Relaxed structures: amorphous SiO2/HfO2 with an oxide layer of 75% V and 25% Al

Each slab has the added oxide between SiO2 below and HfO2 above. Learned potentials melted, quenched and relaxed it. DFT then relaxed only its middle, for up to 12 steps.

A slab (Al2Hf24O114Si24V6), relaxed in r2SCAN:
170
Lattice="10.5 0 0 0 10.5 0 0 0 30" pbc="T T F"
O 1.109 0.936 5.441
O 3.78 10.468 5.362
O 6.567 9.819 5.621
O 9.047 0.356 5.652
O 8.426 7.992 5.779
Si 2.573 0.771 6.122
Si 8.095 9.594 6.153
Si 10.237 1.318 6.276
O 10.096 2.97 6.286
O 6.473 6.124 6.278
Si 5.128 10.182 6.286
O 3.135 2.263 6.46
O 8.878 5.301 6.525
Si 7.968 6.648 6.635
O 5.051 3.951 6.806
O 5.435 1.147 6.968
Si 9.962 4.317 7.248
O 4.681 8.892 7.172
Si 4.541 2.48 7.256
Si 5.628 5.337 7.429
O 0.673 5.413 7.528
O 2.347 10.496 7.558
O 10.433 0.871 7.831
O 8.275 9.634 7.766
O 2.32 7.533 7.946
O 4.578 6.407 8.036
O 7.896 7.128 8.204
Si 3.906 7.888 8.185
Si 0.96 6.769 8.422
O 10.276 7.886 8.409
O 6.603 4.826 8.627
Si 1.273 0.52 8.662
O 9.624 3.639 8.695
Si 8.754 8.41 8.718
O 4.354 2.448 8.863
O 1.787 1.92 9.287
O 2.661 4.392 9.541
O 4.167 8.546 9.642
Si 3.035 2.837 9.688
O 1.086 9.952 9.843
O 1.123 6.366 9.995
O 8.45 8.937 10.183
Si 9.253 3.443 10.264
Si 6.703 4.883 10.264
O 8.427 2.093 10.649
O 8.269 4.654 10.663
Si 2.325 5.511 10.664
O 6.466 6.375 10.866
O 5.735 3.796 10.983
O 3.634 6.386 10.957
Si 3.89 7.97 11.13
O 3.377 2.631 11.242
O 0.051 3.397 11.245
Si 1.268 9.593 11.424
O 2.536 8.635 11.688
Si 8.79 9.16 11.742
O 6.128 1.353 11.796
O 10.374 8.926 11.906
Si 7.747 1.567 12.035
V 4.895 2.55 12.144
O 1.927 4.916 12.104
O 5.163 8.181 12.119
O 1.571 0.464 12.194
Si 6.484 7.223 12.233
O 8.403 0.121 12.312
O 7.838 8.093 12.497
Si 0.879 3.799 12.574
O 3.933 1.391 13.216
O 7.836 2.573 13.323
Si 2.334 1.194 13.422
O 1.564 2.642 13.451
O 5.142 3.621 13.476
O 10.378 4.546 13.639
O 6.472 6.309 13.583
O 0.991 8.408 14.291
Hf 6.736 3.637 14.614
O 2.091 0.364 14.79
V 9.981 4.567 15.308
O 8.267 4.972 15.286
Hf 6.868 6.779 15.466
V 1.167 9.46 15.453
O 10.077 10.092 15.833
O 6.197 2.413 16.008
O 10.168 2.994 15.966
O 5.464 8.103 15.983
O 5.782 5.152 16.059
O 0.431 5.659 16.125
O 8.383 7.718 16.198
O 3.407 6.444 16.544
O 6.943 10.224 16.692
O 1.657 8.479 16.85
O 4.202 0.152 16.89
V 5.458 9.524 16.986
V 10.424 1.693 17.32
Hf 8.776 9.353 17.254
V 4.533 5.495 17.39
O 1.302 0.884 17.514
Si 6.189 2.801 17.574
Hf 1.658 6.647 17.621
O 9.1 0.844 17.881
O 7.637 3.451 17.883
O 4.84 3.707 17.965
O 2.966 5.096 18.466
O 5.431 6.302 18.536
O 5.866 1.631 18.672
O 0.042 2.82 18.707
O 5.178 9.296 18.723
O 0.156 5.544 18.756
O 10.074 8.62 18.755
O 7.645 8.733 18.879
Hf 3.89 0.474 18.971
Hf 8.955 4.241 19.178
O 8.079 6.011 19.204
O 2.914 2.19 19.439
Al 3.627 3.842 19.584
O 1.928 7.33 19.578
Al 8.787 7.584 19.708
O 2.492 9.948 19.75
Hf 0.829 9.157 20.283
Hf 1.074 2.363 20.438
O 7.561 3.772 20.539
Hf 1.125 5.737 20.493
Hf 6.323 5.917 20.482
Hf 6.395 9.165 20.454
Hf 6.587 1.976 20.585
O 7.57 0.362 20.725
O 0.139 0.545 20.787
O 4.938 0.505 20.826
O 2.251 4.104 20.758
O 4.961 4.109 20.752
O 10.216 3.983 20.896
O 10.191 7.385 20.932
O 5.053 7.45 20.93
O 7.55 7.543 21.034
O 0.864 2.231 22.552
O 6.117 2.231 22.558
O 0.867 5.727 22.55
O 6.116 5.732 22.558
O 0.866 9.228 22.552
O 6.119 9.228 22.556
O 8.837 2.232 22.746
O 8.839 5.734 22.745
O 8.841 9.232 22.746
O 3.591 2.233 22.754
O 3.589 5.734 22.753
O 3.589 9.235 22.754
Hf 4.705 0.484 23.045
Hf 9.954 0.484 23.034
Hf 4.705 3.985 23.043
Hf 9.953 3.983 23.032
Hf 4.703 7.485 23.044
Hf 9.955 7.483 23.033
Hf 2.118 2.232 24.138
Hf 7.371 2.23 24.14
Hf 2.117 5.731 24.139
Hf 7.372 5.733 24.14
Hf 2.116 9.232 24.14
Hf 7.373 9.229 24.14
O 0.825 0.482 24.507
O 6.079 0.482 24.515
O 0.824 3.983 24.506
O 6.077 3.985 24.515
O 0.823 7.483 24.507
O 6.077 7.487 24.514
O 3.264 0.483 24.569
O 8.52 0.481 24.561
O 3.265 3.983 24.566
O 8.518 3.983 24.558
O 3.263 7.483 24.567
O 8.52 7.481 24.563

A slab (Al2Hf24O114Si24V6), relaxed in r2SCAN:
170
Lattice="10.5 0 0 0 10.5 0 0 0 30" pbc="T T F"
O 0.8 4.905 5.41
O 2.121 7.28 5.394
O 3.674 9.359 5.699
O 4.831 1.484 5.803
O 0.813 2.128 5.755
O 10.127 7.461 5.765
O 3.021 3.514 5.87
Si 0.868 6.426 5.977
O 6.137 9.443 6.034
Si 1.425 3.586 6.158
O 0.05 10.174 6.168
Si 4.831 10.38 6.277
Si 3.241 7.932 6.365
O 5.405 4.219 6.543
O 4.287 6.705 6.55
Si 4.372 2.923 6.559
Si 9.913 8.779 6.718
O 6.742 6.724 6.786
Si 0.687 0.964 6.905
O 8.355 8.876 6.948
Si 6.857 8.357 7.03
Si 5.452 5.758 7.157
O 2.126 0.716 7.647
O 1.055 6.288 7.596
O 1.073 3.748 7.733
O 2.691 8.242 7.883
O 4.603 10.493 7.87
O 10.264 1.556 8.129
O 4.023 2.496 8.102
O 0.096 8.623 8.18
Si 3.498 0.993 8.5
Si 1.317 7.613 8.486
O 6.269 8.581 8.516
O 5.309 5.519 8.763
Si 0.381 2.865 8.888
O 9.613 3.388 9.799
O 1.544 2.538 9.981
O 1.578 7.149 9.967
Si 5.808 8.758 10.036
O 3.398 0.75 10.082
O 4.22 8.856 10.338
Si 5.431 5.872 10.353
O 6.136 7.303 10.663
O 6.463 10.071 10.707
O 3.928 5.763 10.937
O 8.384 1.325 11.076
Si 3.365 9.99 11.09
O 6.367 4.896 11.238
Si 9.179 2.734 11.25
O 1.867 9.397 11.333
Si 1.309 7.877 11.37
O 10.221 7.916 11.45
Si 1.534 2.767 11.607
Si 7.49 0.173 11.819
O 1.827 4.356 11.788
O 0.031 2.416 12.073
Si 2.858 5.534 12.106
O 8.439 3.835 12.172
O 8.238 9.308 12.314
Si 7.467 5.096 12.418
O 8.211 6.545 12.366
O 2.047 6.91 12.436
O 2.534 1.895 12.511
Si 9.021 7.931 12.503
O 3.891 10.304 12.602
O 6.846 0.868 13.105
O 3.65 5.097 13.472
V 2.875 0.607 13.842
O 6.847 5.031 13.909
O 9.784 8.021 13.95
O 1.031 1.153 14.362
Al 7.308 1.296 14.695
O 2.557 9.756 14.761
O 3.973 1.423 14.971
O 3.425 7.279 14.964
V 3.586 5.597 15.127
O 8.884 0.711 15.241
O 6.681 2.803 15.29
Si 6.541 4.401 15.373
O 9.846 5.878 15.642
V 9.854 7.539 15.604
V 0.249 1.579 15.768
O 9.813 3.054 15.764
O 2.273 4.806 15.836
O 5.015 4.877 15.766
O 6.445 0.165 15.913
O 8.491 8.196 16.349
V 4.87 0.794 16.38
O 0.786 8.065 16.4
O 7.406 5.06 16.573
Hf 2.738 8.353 16.566
O 1.59 2.211 16.669
O 10.48 0.271 17.042
Hf 9.29 4.475 17.029
O 3.894 10.022 16.994
Hf 8.446 10.2 16.958
Al 1.956 3.814 17.264
O 3.517 6.804 17.425
O 4.818 1.726 17.724
O 7.846 1.243 17.94
O 0.552 4.529 18.012
O 8.355 3.663 18.689
O 2.962 3.965 18.667
O 9.28 6.062 18.675
O 2.168 9.287 18.787
O 9.243 9.426 18.768
O 5.777 6.885 18.933
O 5.602 4.374 18.952
Hf 0.42 0.196 19.089
Hf 4.053 5.793 19.097
O 5.469 9.699 19.085
Hf 3.82 0.252 19.24
Si 8.282 2.111 19.228
Hf 7.295 5.562 19.268
O 1.898 6.441 19.291
O 1.966 1.442 19.38
V 0.347 5.744 19.589
O 9.763 1.662 19.687
O 7.14 1.94 20.333
O 4.119 1.905 20.478
Hf 2.426 3.106 20.458
O 7.585 7.214 20.476
Hf 5.758 8.349 20.457
Hf 5.696 3.204 20.589
O 3.907 7.237 20.583
Hf 2.113 8.191 20.572
Hf 8.971 8.594 20.586
O 0.641 4.47 20.716
O 0.094 7.132 20.683
O 0.423 9.691 20.9
O 3.849 4.505 20.979
O 7.143 4.667 21.008
O 3.623 9.726 20.972
O 7.354 9.657 21.056
O 2.097 3.321 22.636
O 5.594 3.323 22.638
O 9.096 3.318 22.64
O 2.096 8.569 22.652
O 5.594 8.571 22.652
O 9.095 8.567 22.651
O 2.096 0.595 22.84
O 5.599 0.596 22.842
O 9.097 0.59 22.845
O 2.096 5.848 22.837
O 5.601 5.847 22.842
O 9.098 5.845 22.838
Hf 0.347 4.733 23.122
Hf 3.847 4.735 23.122
Hf 7.349 4.733 23.126
Hf 0.348 9.981 23.136
Hf 3.847 9.983 23.136
Hf 7.346 9.981 23.138
Hf 2.098 2.072 24.222
Hf 5.597 2.071 24.223
Hf 9.098 2.067 24.224
Hf 2.097 7.314 24.232
Hf 5.599 7.316 24.233
Hf 9.098 7.314 24.232
O 0.35 3.362 24.593
O 3.843 3.363 24.593
O 7.343 3.36 24.595
O 0.347 8.609 24.608
O 3.846 8.609 24.608
O 7.342 8.607 24.609
O 0.347 0.923 24.654
O 3.847 0.924 24.652
O 7.347 0.922 24.657
O 0.346 6.167 24.653
O 3.847 6.168 24.651
O 7.352 6.167 24.656

A slab (Al2Hf24O114Si24V6), relaxed in r2SCAN:
170
Lattice="10.5 0 0 0 10.5 0 0 0 30" pbc="T T F"
O 8.537 1.519 5.418
O 7.318 6.586 5.52
O 7.627 9.33 5.455
O 8.149 4.062 5.693
O 9.685 7.836 5.651
O 0.241 3.421 5.761
O 1.026 5.926 5.925
Si 7.677 0.293 6.149
Si 9.214 2.897 6.078
O 5.529 4.662 6.065
Si 8.112 7.9 6.085
O 2.837 4.144 6.313
Si 7.079 5.138 6.255
Si 0.442 7.311 6.503
O 6.146 0.677 6.583
Si 1.261 4.443 6.562
O 1.574 8.473 6.769
Si 4.309 4.074 6.991
O 4.557 2.524 7.303
O 8.451 0.153 7.567
O 9.367 2.627 7.675
O 7.882 7.853 7.706
O 7.405 5.312 7.847
Si 5.653 1.527 7.902
O 10.353 6.924 7.954
O 3.285 7.091 8.067
O 0.984 4.418 8.182
Si 2.449 8.462 8.153
Si 8.473 1.536 8.435
O 4.376 4.827 8.426
O 7.002 2.208 8.505
O 3.362 9.729 8.501
Si 7.291 6.694 8.695
O 5.745 7.101 8.843
Si 4.351 6.326 9.002
O 5.09 0.765 9.229
Si 0.117 7.497 9.447
O 1.49 8.357 9.432
Si 3.602 0.316 9.693
O 9.261 0.952 9.761
Si 0.626 4.579 9.76
O 2.714 1.66 9.894
O 9.59 8.655 9.927
O 8.02 6.557 10.1
O 9.767 3.807 10.191
O 0.405 6.132 10.261
O 3.793 6.336 10.524
O 1.893 4.031 10.594
Si 9.611 10.126 10.643
Si 2.732 2.759 11.138
O 3.328 10.039 11.11
O 7.438 3.104 11.276
O 4.318 3.199 11.308
O 0.587 10.23 11.366
Si 8.961 3.669 11.607
O 6.183 5.492 11.618
Si 7.639 6.239 11.654
O 8.397 10.052 11.693
V 5.905 3.743 11.911
Si 1.986 9.655 11.961
V 3.353 6.819 12.134
O 2.057 7.989 12.069
O 8.727 5.187 12.207
O 2.096 2.222 12.514
O 7.617 7.612 12.478
O 9.759 2.776 12.636
O 4.671 7.511 12.917
Si 7.779 9.171 12.881
O 2.789 5.593 13.116
O 6.307 9.782 13.238
O 5.976 3.596 13.47
O 2.08 10.016 13.54
Hf 0.665 2.329 13.972
O 8.735 9.311 14.162
O 4.772 1.262 14.456
Si 5.759 0.031 14.59
O 0.871 4.162 14.654
Al 5.073 7.646 14.675
O 9.819 1.094 14.89
Hf 1.898 5.757 15.058
Hf 2.517 8.978 15.145
O 3.483 7.153 15.208
O 0.962 7.533 15.231
O 4.712 9.342 15.175
Si 8.715 0 15.318
O 7.108 0.419 15.42
O 6.444 7.082 15.448
O 2.079 1.826 15.54
Al 3.824 2.105 15.611
O 4.622 3.664 15.846
O 8.883 6.818 16.327
O 1.504 9.725 16.595
O 7.042 4.883 16.678
Si 7.341 6.555 16.675
O 9.094 9.698 16.666
Hf 10.237 8.142 16.845
O 2.279 5.568 16.993
V 5.598 4.115 17.174
O 3.83 1.579 17.309
O 8.976 1.985 17.363
Hf 1.748 1.075 17.508
O 4.667 5.283 17.863
O 6.886 7.034 18.144
O 2.814 8.012 18.291
V 3.103 6.204 18.402
O 0.87 2.633 18.508
O 5.955 3.037 18.562
O 10.401 7.272 18.576
O 0.263 0.18 18.704
V 9.462 1.635 18.827
O 2.804 0.202 19.131
O 5.27 10.07 19.128
Hf 4.498 1.557 19.24
O 8.284 0.434 19.397
O 4.502 7.011 19.467
O 2.415 5.328 19.584
V 3.987 8.735 19.55
O 8.874 2.942 19.86
O 3.22 2.715 20.107
Hf 6.51 6.775 20.139
O 8.099 5.472 20.177
Hf 1.376 3.428 20.327
Hf 9.712 6.826 20.331
Hf 7.072 3.562 20.436
O 8.028 8.217 20.402
Hf 6.969 10.004 20.44
Hf 1.263 10.203 20.431
O 5.961 1.608 20.769
O 5.701 4.99 20.847
O 2.978 8.884 20.821
O 0.558 1.571 20.927
O 0.224 5.093 20.89
O 5.537 8.529 20.908
O 0.206 8.588 20.928
O 1.615 3.322 22.546
O 6.862 3.326 22.526
O 1.613 6.826 22.549
O 6.861 6.831 22.528
O 1.615 10.328 22.547
O 6.86 10.337 22.524
O 4.333 3.329 22.73
O 9.588 3.323 22.733
O 4.331 6.83 22.726
O 9.588 6.827 22.736
O 4.331 10.33 22.727
O 9.587 10.326 22.732
Hf 0.205 1.575 23.028
Hf 5.45 1.58 23.008
Hf 0.203 5.075 23.031
Hf 5.449 5.08 23.009
Hf 0.204 8.578 23.03
Hf 5.448 8.581 23.007
Hf 2.87 3.326 24.128
Hf 8.111 3.325 24.114
Hf 2.87 6.827 24.128
Hf 8.111 6.828 24.115
Hf 2.87 10.328 24.129
Hf 8.111 10.328 24.113
O 1.574 1.579 24.505
O 4.019 1.576 24.546
O 6.818 1.584 24.485
O 9.26 1.574 24.547
O 1.573 5.077 24.505
O 4.017 5.079 24.543
O 6.817 5.082 24.482
O 9.257 5.075 24.546
O 1.574 8.579 24.506
O 4.018 8.578 24.545
O 6.818 8.587 24.478
O 9.258 8.578 24.548

A slab (Al2Hf24O114Si24V6), relaxed in r2SCAN:
170
Lattice="10.5 0 0 0 10.5 0 0 0 30" pbc="T T F"
O 0.289 7.352 5.493
O 8.168 8.371 5.492
O 5.524 9.154 5.623
O 7.539 0.433 5.652
O 8.546 5.795 5.701
O 2.95 8.216 5.698
O 7.878 3.098 6.027
Si 9.219 7.242 6.026
Si 7.068 9.426 6.093
O 3.415 0.221 6.354
O 9.895 1.526 6.42
O 10.325 4.081 6.398
Si 1.636 7.568 6.419
Si 4.06 9.236 6.353
Si 8.265 1.59 6.529
O 1.94 2.366 6.547
Si 8.732 4.411 6.52
Si 0.412 2.685 6.963
O 2.099 6.208 7.192
Si 2.875 1.327 7.397
O 9.375 7.399 7.643
O 1.203 8.597 7.609
O 7.112 9.356 7.725
O 4.313 8.902 7.904
O 4.19 2.051 8.043
O 7.849 1.303 8.107
O 8.316 4.594 8.063
O 6.414 6.748 8.42
Si 10.303 8.498 8.407
O 9.588 9.929 8.357
O 1.874 0.763 8.587
O 0.317 2.795 8.592
O 5.764 4.244 8.592
O 3.12 4.274 8.617
Si 2.657 5.803 8.667
Si 8.041 10.284 8.693
Si 6.996 5.253 8.832
Si 5.119 7.746 8.846
Si 4.426 3.384 8.946
O 3.954 6.67 9.123
Si 0.982 1.718 9.61
O 1.531 5.998 9.817
O 10.424 8.06 9.94
O 5.556 8.477 10.215
O 7.757 9.939 10.215
O 7.43 5.167 10.397
O 0.178 0.6 10.506
O 5.514 0.597 10.466
O 4.451 2.976 10.511
O 1.411 2.762 10.834
Si 0.986 7.184 10.767
Si 6.296 9.739 10.909
O 2.169 8.183 11.249
Si 5.422 1.97 11.345
O 9.393 3.574 11.277
O 6.891 2.708 11.362
Si 7.831 4.01 11.454
Si 0.314 3.228 11.95
Si 0.06 0.298 12.083
O 0.224 6.625 12.074
O 6.434 9.654 12.514
O 9.256 10.016 12.535
Si 2.35 8.82 12.729
O 4.881 1.533 12.782
O 0.111 1.804 12.841
O 1.321 10.115 12.847
O 7.678 4.684 12.932
O 3.787 9.346 13.023
O 0.766 4.3 13.057
Al 5.091 10.409 13.436
V 0.521 5.974 13.722
O 3.556 5.261 13.846
O 1.916 7.616 13.779
O 7.436 1.189 13.976
V 8.309 10.363 14.043
O 9.596 6.106 14.349
O 2.782 2.595 14.389
O 5.657 3.626 14.511
V 7.07 4.636 14.561
V 3.897 3.841 14.721
Al 2.983 6.66 14.841
Hf 0.949 1.582 14.893
O 9.653 0.423 15.193
O 6.703 6.172 15.165
O 7.676 9.219 15.164
O 5.257 10.181 15.157
O 1.501 5.806 15.393
O 8.067 3.794 15.605
O 4.193 7.466 15.682
O 0.488 3.152 15.76
O 1.908 0.645 16.304
O 3.731 4.322 16.335
Hf 6 7.762 16.294
Si 5.435 0.33 16.603
O 4.354 1.498 16.869
O 10.227 8.69 16.853
O 6.922 0.796 17.024
Hf 1.402 4.447 17.002
Hf 8.691 10.204 17.011
Si 2.834 1.317 17.436
O 7.596 8.4 17.528
Hf 8.134 3.417 17.637
O 5.085 9.515 17.587
O 9.249 1.611 17.86
O 2.278 2.805 17.91
O 5.659 6.488 17.909
O 10.236 4.45 17.963
O 7.987 5.305 18.075
O 6.185 3.341 18.33
O 2.653 5.531 18.365
V 10.409 8.449 18.501
Hf 4.53 4.728 18.64
O 2.828 0.619 18.868
O 1.514 8.204 18.929
Hf 7.405 6.953 19.016
O 9.543 9.894 18.982
O 9.546 7.061 19.054
V 5.018 9.491 19.438
O 8.34 3.192 19.777
O 6.402 8.683 19.814
Hf 9.612 1.445 19.93
Hf 9.696 4.93 19.875
O 4.233 3.115 19.953
Hf 2.575 6.84 20.017
O 3.808 8.538 20.017
Hf 2.258 2.167 20.083
Hf 6.264 2.231 20.129
O 0.487 3.129 20.063
O 5.031 0.552 20.24
O 4.321 5.787 20.33
O 7.737 0.84 20.491
O 0.927 5.801 20.543
O 0.898 0.69 20.571
O 7.931 5.764 20.572
O 2.628 1.887 22.169
O 6.124 1.883 22.168
O 9.627 1.881 22.168
O 2.62 7.135 22.164
O 6.127 7.132 22.166
O 9.63 7.132 22.166
O 2.626 4.608 22.359
O 6.128 4.607 22.359
O 9.627 4.604 22.355
O 2.627 9.86 22.36
O 6.127 9.857 22.358
O 9.627 9.856 22.357
Hf 0.876 5.726 22.648
Hf 4.377 5.724 22.647
Hf 7.878 5.723 22.648
Hf 0.878 0.476 22.651
Hf 4.378 0.477 22.652
Hf 7.878 0.474 22.65
Hf 2.625 8.389 23.748
Hf 6.126 8.389 23.747
Hf 9.627 8.388 23.749
Hf 2.626 3.141 23.752
Hf 6.127 3.139 23.751
Hf 9.627 3.14 23.75
O 0.877 1.849 24.123
O 4.378 1.849 24.124
O 7.876 1.848 24.12
O 0.876 7.098 24.122
O 4.373 7.099 24.115
O 7.878 7.098 24.118
O 0.874 4.29 24.177
O 4.376 4.291 24.177
O 7.878 4.29 24.178
O 0.875 9.54 24.178
O 4.377 9.539 24.177
O 7.876 9.539 24.177

A slab (Al2Hf24O114Si24V6), relaxed in r2SCAN:
170
Lattice="10.5 0 0 0 10.5 0 0 0 30" pbc="T T F"
O 8.62 4.161 5.409
O 5.714 4.137 5.601
O 0.747 5.16 5.567
O 2.702 7.331 5.694
O 5.277 7.773 5.881
O 3.892 2.138 6.029
O 7.341 6.293 6.018
Si 7.195 4.681 6.079
Si 10.064 4.243 6.228
O 3.81 9.864 6.206
O 3.202 4.806 6.317
Si 2.022 5.938 6.284
Si 3.845 8.242 6.449
Si 4.367 3.67 6.452
O 0.061 2.708 6.578
Si 6.628 7.547 6.735
O 7.486 8.92 6.667
O 9.301 0.423 6.847
Si 3.911 0.792 6.987
Si 8.727 9.537 7.498
O 7.202 4.192 7.617
O 9.757 8.275 7.58
Si 9.943 1.676 7.702
O 9.688 4.899 7.68
O 1.394 6.51 7.666
O 2.667 0.768 7.997
O 5.21 1.019 7.983
O 4.679 3.568 8.041
O 3.847 7.892 8.053
O 6.277 7.185 8.301
Si 0.535 7.675 8.387
Si 8.517 4.153 8.537
O 1.433 8.998 8.631
O 8.979 2.593 8.653
O 0.371 0.977 8.833
O 8.257 10.079 8.949
Si 1.675 0.043 9.034
Si 5.148 2.332 8.969
Si 4.896 7.31 9.159
O 6.524 2.687 9.771
O 8.304 5.023 9.835
O 0.051 7.123 9.831
O 4.353 5.936 9.881
O 4.059 2.102 10.136
O 4.857 8.245 10.437
Si 7.824 10.246 10.477
O 2.126 0.065 10.592
O 6.211 10.302 10.632
O 1.931 5.727 10.961
O 8.152 1.183 11.188
Si 3.516 5.61 11.243
O 8.317 8.849 11.15
Si 7.092 2.419 11.292
Si 0.552 6.531 11.25
Si 8.415 5.126 11.43
Si 5.38 9.263 11.541
Si 4.218 2.579 11.678
O 3.935 4.148 11.765
O 9.954 5.462 11.823
O 7.882 3.685 11.939
O 7.499 6.389 11.864
Si 2.755 0.232 12.071
O 5.731 2.235 12.192
O 4.164 9.983 12.239
Si 7.75 7.915 12.348
O 0.741 7.696 12.368
O 9.982 10.238 12.409
O 3.058 1.781 12.473
O 3.765 6.497 12.606
O 6.294 8.56 12.688
O 1.883 10.043 13.227
V 0.317 9.241 13.276
O 8.822 7.93 13.567
V 3.216 6.147 14.267
O 8.01 5.36 14.543
O 2.058 4.878 14.595
Al 8.899 6.834 14.925
O 2.469 7.673 14.942
O 0.048 9.629 15.015
O 4.481 5.884 15.166
O 0.855 2.091 15.432
O 7.758 2.767 15.658
Al 1.787 3.522 15.704
Si 7.772 4.429 15.817
O 10.46 6.966 15.8
O 3.537 2.959 15.859
O 7.815 7.549 16.128
V 1.447 7.623 16.327
Hf 0.485 0.484 16.378
O 9.152 4.691 16.643
O 8.937 0.708 16.75
O 5.767 1.483 16.777
O 6.486 4.688 16.785
O 2.858 0.767 16.985
V 7.604 1.696 17.033
V 4.114 1.971 17.066
O 1.474 9.201 17.168
O 1.313 3.942 17.402
O 2.177 6.586 17.407
O 6.179 9.36 17.469
V 7.198 8.035 17.586
O 7.986 2.92 18.237
O 4.13 3.285 18.365
Hf 9.657 4.475 18.484
O 6.229 6.914 18.509
O 0.815 0.99 18.599
Hf 6.041 4.765 18.685
Hf 2.403 4.832 18.784
O 8.36 8.302 18.841
Hf 2.433 10.128 18.834
O 7.35 0.693 18.851
O 4.264 0.879 18.992
O 4.22 5.685 18.999
O 8.026 5.351 19.238
O 0.571 5.703 19.26
O 3.965 8.801 19.253
Hf 5.751 10.017 19.393
O 1.18 8.903 19.755
O 9.705 3.145 20.011
O 6.041 3.224 20.11
O 2.33 3.297 20.203
Hf 7.812 1.977 20.261
Hf 0.671 1.804 20.397
Hf 4.192 2.314 20.402
Hf 7.633 7.083 20.353
Hf 4.436 7.178 20.358
Hf 0.774 7.257 20.56
O 6.105 8.467 20.637
O 2.486 0.752 20.798
O 2.566 6.357 20.837
O 9.444 0.821 20.904
O 5.963 0.861 20.936
O 5.993 5.898 20.855
O 9.451 6.72 21.036
O 0.737 4.283 22.493
O 4.236 4.288 22.491
O 7.744 4.283 22.493
O 0.741 9.532 22.501
O 4.24 9.537 22.498
O 7.749 9.531 22.502
O 0.736 1.56 22.696
O 4.238 1.562 22.69
O 7.741 1.558 22.695
O 0.739 6.811 22.694
O 4.24 6.815 22.686
O 7.741 6.811 22.69
Hf 2.487 0.448 22.983
Hf 5.988 0.449 22.982
Hf 9.49 0.446 22.987
Hf 2.49 5.7 22.974
Hf 5.989 5.701 22.974
Hf 9.49 5.698 22.979
Hf 0.737 3.037 24.081
Hf 4.237 3.038 24.075
Hf 7.739 3.035 24.079
Hf 0.74 8.283 24.085
Hf 4.242 8.284 24.08
Hf 7.743 8.282 24.084
O 2.487 4.333 24.449
O 5.986 4.332 24.445
O 2.488 1.892 24.505
O 5.986 1.891 24.503
O 9.487 1.89 24.509
O 9.488 4.331 24.454
O 2.494 7.138 24.502
O 5.99 7.138 24.501
O 9.489 7.136 24.506
O 2.489 9.58 24.457
O 5.991 9.58 24.454
O 9.493 9.579 24.463
